Relaxed surfaces of NaTaO3 (Pnma)

Miller indices refer to the conventional cell with roughly a = 5.5 Å, b = 7.8 Å, c = 5.5 Å. A slab's termination, or an adsorbate's site, needn't be the most stable one. Unless it was free, the lattice is the bulk crystal's, which may come from another functional.

A (112) slab (20 Na, 60 O and 20 Ta atoms), relaxed in r2SCAN with the first 39 atoms held:
100
Lattice="9.5328 0 0 -3.1363 10.5261 0 0 0 26.456" pbc="T T F"
Ta 7.934 2.316 11.242
Ta 6.366 7.579 11.242
O -0.905 4.157 11.478
Na 4.833 1.466 11.787
O 2.504 8.862 11.817
Na 3.1 6.531 11.907
O 4.31 4.1 11.999
O -2.711 9.35 12.008
O 0.029 1.603 12.116
O -1.628 6.759 12.18
Ta 1.568 0.392 12.409
Ta 0 5.655 12.409
O 1.628 4.55 12.637
O -0.029 9.707 12.702
O 2.711 1.96 12.81
O 5.223 7.209 12.818
Na 6.432 4.779 12.91
O 7.029 2.448 13.001
Na 4.699 9.843 13.03
O 0.905 7.153 13.339
Ta 3.167 3.73 13.575
Ta 1.599 8.993 13.575
O 5.43 0.308 13.811
O -0.694 5.012 14.15
Na -1.501 8.143 14.12
Na -0.098 2.682 14.24
O 1.112 0.251 14.332
O 3.624 5.5 14.34
O 3.227 8.28 14.448
O 4.706 2.91 14.513
Ta 6.335 1.805 14.741
Ta 4.766 7.068 14.741
O 7.963 0.701 14.97
O 6.306 5.857 15.035
O 5.909 8.637 15.142
Na 3.234 0.929 15.243
O 2.025 3.36 15.151
O 0.694 9.125 15.333
Na 1.501 5.994 15.363
O 8.633 2.831 6.661
O 6.922 7.845 6.917
O 1.87 1.674 7.629
Na 6.725 2.106 7.836
O 0.145 6.769 7.754
O -0.347 9.798 7.831
Ta 0.356 2.759 7.904
Ta -1.168 8.112 7.909
Na 5.144 6.898 8.076
O 5.556 4.477 8.258
O 3.95 10.358 8.439
O 0.947 4.433 8.474
Ta 3.1 0.86 8.99
Ta 1.618 6.251 9.018
O 2.382 7.963 8.986
O -0.561 2.18 9.433
Na 7.821 5.042 9.355
O 3.692 2.597 9.521
O 3.23 5.412 9.575
Na 6.135 10.351 9.578
O 4.626 0.013 9.741
O -1.824 7.97 9.656
Ta 4.863 4.23 9.919
Ta 3.3 9.558 9.917
O 4.914 8.393 10.172
O 1.893 0.537 10.327
O 6.365 2.991 10.308
O 5.928 5.835 10.487
O 0.709 6.371 10.592
Na 0.279 8.627 10.809
Na 1.652 3.185 10.861
O 7.278 0.477 11.005
O 7.211 3.27 15.686
Ta 7.878 5.195 16.038
Ta 6.28 10.367 16.037
O -0.907 7.019 16.082
O 5.553 1.091 16.46
Na 4.952 4.254 16.489
Na 3.136 9.353 16.537
O 0.404 1.69 16.563
O 4.381 6.923 16.705
O 0.103 4.603 16.75
O -1.581 9.723 16.93
Ta 1.36 3.213 17.24
Ta -0.209 8.398 17.276
O 1.603 7.386 17.467
O 5.241 10.147 17.532
O 2.973 1.978 17.654
O 2.802 4.633 17.706
O 7.022 5.192 17.658
Na 7.741 2.073 17.966
Ta 3.124 6.449 18.021
Ta 4.556 1.064 18.058
O 0.94 9.808 18.296
Na 6.223 7.296 18.45
O -0.976 7.646 18.726
Na 0.997 0.589 18.801
O 0.559 2.997 18.867
Na -0.594 5.291 19.006
O 5.666 1.8 19.234
O 3.945 6.868 19.531

A (140) slab (24 Na, 72 O and 24 Ta atoms), relaxed in r2SCAN with the first 42 atoms held:
120
Lattice="5.4554 0 0 0 23.4136 0 0 0 25.5133" pbc="T T F"
O 1.156 10.715 10.733
O 3.883 10.145 11.115
Na 5.43 5.744 11.335
O 1.156 22.239 11.251
Ta 2.728 0.025 11.382
O 2.351 5.951 11.408
Ta 2.728 11.732 11.382
O 3.105 17.513 11.357
Na 0.025 17.72 11.429
O 4.3 1.225 11.513
O 1.572 13.319 11.649
O 4.3 12.749 12.031
O 1.572 1.43 12.168
Ta 0 2.63 12.298
Na 2.753 8.349 12.251
O 0.377 8.555 12.324
Ta 0 14.336 12.298
O 5.078 20.117 12.273
Na 2.703 20.324 12.346
O 3.883 3.829 12.429
O 1.156 15.923 12.565
O 3.883 15.354 12.948
O 1.156 4.034 13.084
Ta 2.728 5.234 13.215
Na 5.43 10.953 13.168
O 2.351 11.16 13.24
Ta 2.728 16.941 13.215
O 3.105 22.722 13.189
O 4.3 6.434 13.346
Na 0.025 22.928 13.262
O 1.572 18.528 13.482
O 4.3 17.958 13.864
O 1.572 6.638 14
O 5.078 1.912 14.106
Ta 0 7.838 14.131
Na 2.753 13.557 14.084
Ta 0 19.545 14.131
Na 2.703 2.119 14.178
O 0.377 13.764 14.157
O 3.883 9.038 14.262
O 1.156 21.132 14.398
O 3.883 20.562 14.78
O 2.67 0.223 6.82
O 2.524 11.926 6.769
O 4.353 14.385 7.515
O 1.365 3.012 7.572
O 3.129 7.35 7.696
Na 0.048 19.366 7.652
Na 0.001 7.548 7.751
O 2.345 19.179 7.769
Ta 2.645 1.643 7.877
Ta 2.865 13.272 7.872
Na 2.893 9.798 7.952
Na 2.56 21.579 8.032
O 4.373 2.321 8.184
O 1.36 14.284 8.327
O 5.115 9.737 8.622
O 3.983 16.913 8.598
Ta 0.034 3.976 8.719
O 1.078 5.532 8.715
Ta 5.341 15.655 8.742
O 0.357 21.491 8.664
O 3.858 4.876 9.066
O 1.246 16.895 9.188
Ta 2.772 6.678 9.335
Na 0.08 12.087 9.29
Ta 2.71 18.399 9.366
Na 5.38 0.34 9.465
O 3.224 12.395 9.48
O 2.221 0.947 9.557
O 4.314 19.399 9.698
O 1.552 8.073 9.799
O 4.325 7.48 10.169
O 0.435 3.408 10.429
Ta 5.422 9.169 10.353
O 4.941 14.967 10.399
O 1.511 19.543 10.363
Ta 0.012 20.874 10.368
O 3.849 22.123 10.483
Na 2.737 3.355 10.589
Na 2.605 15.284 10.629
Na 0.009 4.508 14.924
Na 5.332 15.993 14.885
O 1.122 9.154 15.03
O 3.163 4.455 15.084
Ta 2.739 10.403 15.145
O 2.214 16.31 15.114
O 4.238 11.734 15.151
Ta 2.695 22.108 15.161
O 1.597 0.383 15.344
O 4.279 23.204 15.714
O 1.587 11.878 15.816
O 4.949 6.917 15.956
Na 2.652 7.523 16.048
O 0.496 18.882 16.033
Ta 5.438 12.878 16.147
Ta 0.044 1.185 16.178
Na 2.807 19.19 16.223
O 3.973 14.382 16.325
O 1.131 2.988 16.448
O 3.805 2.331 16.798
Ta 2.761 3.887 16.794
O 3.084 9.786 16.849
Ta 2.613 15.622 16.771
O 1.255 14.364 16.915
O 2.387 21.54 16.891
O 4.087 16.993 17.186
O 1.645 5.542 17.329
Na 5.288 9.698 17.481
Ta 5.373 6.221 17.636
Ta 0.137 18.005 17.641
Na 0.165 21.479 17.562
O 5.073 12.098 17.744
Na 2.729 0.315 17.762
O 0.402 0.514 17.818
O 4.093 4.852 17.941
Na 2.776 11.911 17.862
O 1.625 16.892 17.999
O 5.397 7.64 18.693
O 5.252 19.351 18.744

A (121) slab (16 Na, 48 O and 16 Ta atoms), relaxed in r2SCAN with the first 32 atoms held:
80
Lattice="7.7621 0 0 -0.0936 10.983 0 0 0 25.5798" pbc="T T F"
O 5.869 2.768 11.016
Na 5.808 0.093 11.334
Na 1.892 0.068 11.359
Ta 0.047 2.756 11.417
Ta 3.928 2.756 11.417
O 5.821 7.846 11.43
Ta 0 8.247 11.417
Ta 3.881 8.247 11.417
O 1.941 8.648 11.404
Na 2.047 5.418 11.5
Na 5.964 5.443 11.475
O 1.987 2.744 11.818
O 7.54 1.187 12.598
O 4.138 4.358 12.562
O 0.316 6.684 12.593
O 4.201 9.773 12.638
O 7.489 3.979 12.942
O 4.244 1.582 12.981
O 3.612 7.068 12.987
O 7.552 9.394 13.018
O 2.034 0.025 13.762
Na 1.88 8.334 14.079
Na 5.726 8.308 14.105
Ta 0.094 0.013 14.163
Ta 3.975 0.013 14.163
Na 2.13 2.701 14.221
Na 5.975 2.676 14.246
O 1.987 5.104 14.175
Ta 0.047 5.505 14.163
Ta 3.928 5.505 14.163
O 5.869 5.906 14.15
O 5.915 0.001 14.564
O 7.553 9.41 7.635
O 3.742 1.596 7.661
O 7.597 3.863 7.702
O 3.926 7.125 7.653
Na 1.914 2.846 8.293
O 1.905 5.476 8.306
Na 1.864 8.255 8.26
Na 5.725 2.749 8.456
Na 5.83 8.151 8.508
O 5.885 0.311 8.625
O 1.909 10.689 8.627
Ta 3.886 0.199 8.783
Ta 0.01 5.292 8.778
O 5.786 5.52 8.834
Ta 3.81 5.721 8.764
Ta -0.09 10.789 8.775
O 0.126 7.22 9.725
O 0.358 1.671 9.804
O 3.662 3.809 9.769
O 4.111 9.309 9.771
O 3.743 1.032 10.428
O 0.262 4.472 10.412
O 3.567 6.586 10.368
O 7.472 9.942 10.405
O 0.279 1.737 15.152
O 4.218 3.81 15.174
O 0.361 7.166 15.211
O 3.666 9.28 15.167
O 3.664 1.098 15.775
O 7.578 4.443 15.809
O 0.266 9.943 15.811
O 3.802 6.532 15.855
O 5.904 8.232 16.745
Ta 0.136 2.57 16.797
Ta 4.018 2.963 16.805
Ta 0.117 8.031 16.816
Ta 3.918 8.46 16.801
O 5.898 2.458 16.954
O 2.018 3.063 16.953
Na 6.058 0.02 17.124
Na 5.86 5.601 17.072
Na 2.064 5.497 17.32
O 2.023 8.276 17.274
Na 2.013 10.906 17.287
O 0.279 1.173 17.919
O 4.137 4.342 17.945
O 0.002 6.627 17.926
O 4.093 9.889 17.877

A (100) slab (8 Na, 24 O and 8 Ta atoms), relaxed in r2SCAN with the first 16 atoms held:
40
Lattice="5.4554 0 0 0 7.7709 0 0 0 25.5327" pbc="T T F"
Na 5.43 1.943 11.244
O 3.105 5.828 11.309
Ta 2.728 0 11.386
Ta 2.728 3.885 11.386
O 2.351 1.943 11.463
Na 0.025 5.828 11.528
O 4.3 0.275 12.561
O 4.3 3.611 12.561
O 1.572 4.16 12.972
O 1.572 7.496 12.972
Na 2.753 1.943 14.005
Ta 0 0 14.147
Ta 0 3.885 14.147
O 5.078 5.828 14.07
O 0.377 1.943 14.223
Na 2.703 5.828 14.289
O 1.44 3.955 7.61
O 1.44 7.702 7.61
Na 2.622 1.943 8.285
Na 2.665 5.828 8.297
O 4.958 5.828 8.45
O 5.291 1.943 8.591
Ta 0.049 3.928 8.743
Ta 0.049 7.728 8.743
O 3.618 0.181 9.693
O 3.618 3.704 9.693
O 0.953 4.093 10.352
O 0.953 7.563 10.352
O 3.68 0.208 15.181
O 3.68 3.678 15.181
O 0.891 4.067 15.84
O 0.891 7.59 15.84
Ta 2.777 0.043 16.79
Ta 2.777 3.843 16.79
O 2.564 5.828 16.942
O 2.23 1.943 17.083
Na 5.392 1.943 17.236
Na 5.35 5.828 17.248
O 4.168 0.069 17.923
O 4.168 3.816 17.923

A (130) slab (20 Na, 60 O and 20 Ta atoms), relaxed in r2SCAN with the first 34 atoms held:
100
Lattice="5.4554 0 0 0 18.297 0 0 0 26.6905" pbc="T T F"
O 1.572 13.816 11.336
Ta 2.728 5.848 11.586
Ta 0 14.997 11.586
O 3.883 16.177 11.837
O 1.572 7.4 12.011
Na 2.753 2.395 12.112
O 3.105 11.603 12.14
O 0.377 2.593 12.205
Na 0.025 11.801 12.233
O 4.3 6.795 12.334
O 1.156 16.315 12.509
Ta 0 8.348 12.759
Ta 2.728 17.496 12.759
O 4.3 0.38 13.009
O 1.156 9.9 13.184
Na 5.43 4.894 13.285
O 5.078 14.102 13.313
O 2.351 5.093 13.378
Na 2.703 14.3 13.406
O 3.883 9.295 13.507
O 1.572 0.518 13.681
Ta 0 1.699 13.932
Ta 2.728 10.847 13.932
O 3.883 2.879 14.182
O 1.572 12.399 14.356
Na 2.753 7.394 14.457
O 3.105 16.602 14.485
O 0.377 7.592 14.55
Na 0.025 16.8 14.578
O 4.3 11.794 14.679
O 1.156 3.017 14.854
Ta 2.728 4.198 15.104
Ta 0 13.346 15.104
O 4.3 5.379 15.354
O 2.529 6.514 7.043
O 0.013 15.748 6.982
O 3.192 1.929 7.545
Na 0.025 2.165 7.459
Na 2.912 4.269 8.036
O 4.39 8.876 8.012
O 1.087 0.139 8.197
Na 0.092 13.773 8.186
Ta 2.885 7.751 8.259
Ta 5.404 16.948 8.281
O 3.659 17.528 8.6
O 5.15 4.171 8.671
O 2.305 13.564 8.736
O 1.398 8.749 8.806
Ta 2.766 1.038 9.067
O 3.991 11.281 9.338
Ta 5.36 10.014 9.363
Na 0.079 6.377 9.52
O 1.584 2.405 9.718
O 3.232 6.738 9.781
O 0.392 15.949 9.822
Na 2.699 15.825 9.893
O 4.343 1.765 9.993
O 1.246 11.214 9.975
Ta 2.728 12.659 10.222
Ta 5.438 3.384 10.327
O 4.347 13.703 10.593
O 1.201 4.947 10.844
O 4.945 9.162 10.933
O 2.39 0.012 10.987
Na 0.104 0.16 11.16
O 3.904 4.36 11.175
Na 2.613 9.435 11.205
Na 2.832 0.738 15.531
Na 5.341 9.76 15.485
O 1.177 14.834 15.516
O 5.117 0.885 15.704
O 2.218 10.032 15.757
O 3.929 14.248 15.847
O 1.619 5.491 16.097
Ta 2.71 15.811 16.364
Ta 0 6.536 16.468
O 3.974 7.981 16.716
O 1.615 17.43 16.697
Na 5.426 3.37 16.797
O 3.119 3.246 16.869
O 0.504 12.456 16.909
O 4.312 16.79 16.972
Na 2.807 12.818 17.17
Ta 2.633 9.181 17.327
O 1.263 7.913 17.352
Ta 0.039 18.157 17.623
O 4.126 10.445 17.885
O 5.033 5.631 17.955
O 2.423 15.024 18.019
O 0.931 1.666 18.091
Ta 2.676 2.247 18.409
Ta 0.157 11.443 18.431
O 3.815 0.759 18.494
Na 2.82 5.422 18.505
O 1.663 10.319 18.678
Na 0.184 14.925 18.654
O 0.465 17.266 19.145
Na 2.753 17.029 19.232
O 5.256 12.681 19.647
O 2.741 3.447 19.709

A (031) slab (20 Na, 60 O and 20 Ta atoms), relaxed in r2SCAN with the first 40 atoms held:
100
Lattice="5.5216 0 0 0 18.1173 0 0 0 26.4237" pbc="T T F"
Ta 0 8.261 11.207
Ta 2.761 17.32 11.207
Na 2.619 2.523 11.781
Na 0.142 11.581 11.781
O 0.077 2.159 11.954
O 1.586 7.335 11.951
O 2.684 11.218 11.954
O 1.175 16.394 11.951
O 4.346 6.959 12.13
O 3.936 16.018 12.13
Ta 2.761 5.797 12.377
Ta 0 14.856 12.377
O 1.175 4.635 12.625
O 1.586 13.694 12.625
O 2.838 0.376 12.801
O 3.936 4.259 12.803
O 5.445 9.435 12.801
O 4.346 13.318 12.803
Na 5.379 0.013 12.973
Na 2.903 9.072 12.973
Ta 0 3.333 13.547
Ta 2.761 12.392 13.547
Na 0.142 6.653 14.121
Na 2.619 15.712 14.121
O 1.586 2.407 14.291
O 2.684 6.29 14.294
O 1.175 11.466 14.291
O 0.077 15.348 14.294
O 4.346 2.031 14.47
O 3.936 11.09 14.47
Ta 2.761 0.869 14.717
Ta 0 9.928 14.717
O 1.586 8.766 14.965
O 1.175 17.824 14.965
O 5.445 4.507 15.14
O 4.346 8.39 15.143
O 2.838 13.566 15.14
O 3.936 17.448 15.143
Na 2.903 4.144 15.313
Na 5.379 13.202 15.313
O 5.287 7.509 6.789
O 2.995 16.567 6.789
O 1.737 5.368 7.704
O 1.024 14.427 7.704
O 4.248 4.768 7.796
O 4.034 13.826 7.796
Na 3.13 0.45 7.852
Ta 0.03 6.123 7.858
Na 5.153 9.508 7.852
Ta 2.731 15.182 7.858
O 5.354 0.929 8.209
O 2.928 9.987 8.209
Ta 2.764 4.186 8.973
Ta 5.518 13.244 8.973
Na 2.593 7.634 9.38
Na 0.167 16.693 9.38
O 1.207 3.206 9.454
O 1.553 12.265 9.454
O 0.047 6.895 9.573
O 2.714 15.954 9.573
O 3.921 2.857 9.694
O 4.361 11.915 9.694
Ta 0.009 1.573 9.885
Ta 2.752 10.632 9.885
O 1.624 0.442 10.191
O 1.137 9.5 10.191
O 2.89 5.419 10.318
O 5.393 14.478 10.318
O 4.342 0.089 10.495
O 3.941 9.148 10.495
Na 5.336 4.778 10.847
Na 2.946 13.837 10.847
Ta 2.765 7.516 16.004
Ta 5.517 16.575 16.004
Na 0.112 1.608 16.461
O 1.11 6.565 16.518
Na 2.649 10.667 16.461
O 1.651 15.624 16.518
O 2.631 1.392 16.663
O 0.13 10.451 16.663
O 3.761 5.971 16.755
O 4.521 15.03 16.755
Ta 5.476 5.218 17.253
Ta 2.807 14.277 17.253
O 2.917 8.496 17.556
O 5.365 17.554 17.556
O 4.554 3.4 17.694
O 1.623 4.03 17.727
O 3.729 12.458 17.694
O 1.138 13.088 17.727
Ta 2.873 2.66 18.044
Ta 5.409 11.718 18.044
Na 5.237 8.466 18.337
Na 3.046 17.525 18.337
Na 2.468 6.31 18.803
Na 0.292 15.368 18.803
O 5.473 6.071 18.855
O 2.809 15.13 18.855
O 2.774 1.675 19.508
O 5.509 10.733 19.508

A (130) slab (20 Na, 60 O and 20 Ta atoms), relaxed in r2SCAN with the first 35 atoms held:
100
Lattice="5.4554 0 0 0 18.297 0 0 0 26.5241" pbc="T T F"
O 3.883 14.294 11.19
O 1.572 5.517 11.364
Ta 0 6.697 11.614
Ta 2.728 15.846 11.614
O 3.883 7.878 11.865
O 1.572 17.398 12.039
Na 2.753 12.393 12.14
O 3.105 3.303 12.168
O 0.377 12.591 12.233
Na 0.025 3.502 12.261
O 4.3 16.793 12.362
O 1.156 8.016 12.537
Ta 0 0.048 12.787
Ta 2.728 9.197 12.787
O 4.3 10.378 13.037
O 1.156 1.601 13.211
O 5.078 5.803 13.34
Na 5.43 14.892 13.313
Na 2.703 6.001 13.433
O 2.351 15.09 13.406
O 3.883 0.996 13.535
O 1.572 10.516 13.709
Ta 2.728 2.548 13.959
Ta 0 11.696 13.959
O 3.883 12.877 14.21
O 1.572 4.1 14.384
O 3.105 8.302 14.513
Na 2.753 17.392 14.485
Na 0.025 8.501 14.606
O 0.377 17.59 14.578
O 4.3 3.495 14.707
O 1.156 13.015 14.882
Ta 0 5.047 15.132
Ta 2.728 14.196 15.132
O 4.3 15.376 15.382
O 0.025 7.393 7.038
O 2.531 16.478 7.03
Na 2.711 3.029 7.442
Na 0.031 12.1 7.466
O 0.397 2.886 7.639
O 3.171 11.911 7.552
Na 0.253 5.251 7.943
Na 2.942 14.313 7.91
O 4.279 0.528 8.058
O 1.092 10.095 8.242
Ta 5.41 8.609 8.331
Ta 2.845 17.668 8.312
O 5.138 14.105 8.612
O 2.409 5.058 8.691
O 3.672 9.215 8.679
O 1.382 0.405 8.871
Ta 5.453 1.906 9.113
Ta 2.777 11.049 9.093
O 3.8 2.799 9.545
O 1.563 12.381 9.754
O 3.224 16.632 9.83
Na 2.738 7.37 9.883
O 0.434 7.665 9.885
O 4.334 11.771 10.011
Na 0.075 16.888 10.055
O 1.176 2.96 10.247
Ta 2.701 4.268 10.313
Ta 5.427 13.449 10.279
O 4.315 5.419 10.689
O 1.155 14.962 10.886
O 5.086 0.768 11.024
Na 2.681 1.151 11.128
O 2.394 10.051 11.082
Na 0.106 10.193 11.136
Na 5.367 1.477 15.44
Na 2.734 10.831 15.53
O 1.194 6.562 15.56
O 5.005 10.784 15.798
O 2.214 1.828 15.858
O 3.968 5.999 15.931
O 1.613 15.417 16.175
Ta 0.008 16.599 16.445
Ta 2.706 7.454 16.464
O 4.011 18.03 16.698
Na 2.769 4.312 16.848
O 1.611 9.145 16.905
O 3.191 13.123 16.88
Na 0.054 13.598 16.941
O 0.456 4.193 16.972
O 4.407 8.428 17.228
Ta 2.656 0.896 17.369
Ta 5.425 9.997 17.395
O 1.33 17.874 17.369
O 4.992 15.707 17.948
O 4.141 2.121 17.973
O 2.321 6.577 17.993
O 1.085 11.551 18.126
Na 0.028 6.352 18.438
Ta 0.173 3.127 18.489
Ta 2.81 12.205 18.47
Na 2.779 15.508 18.482
O 4.092 10.814 18.633
O 1.667 1.988 18.73
O 5.276 4.322 19.737
O 2.767 13.487 19.682
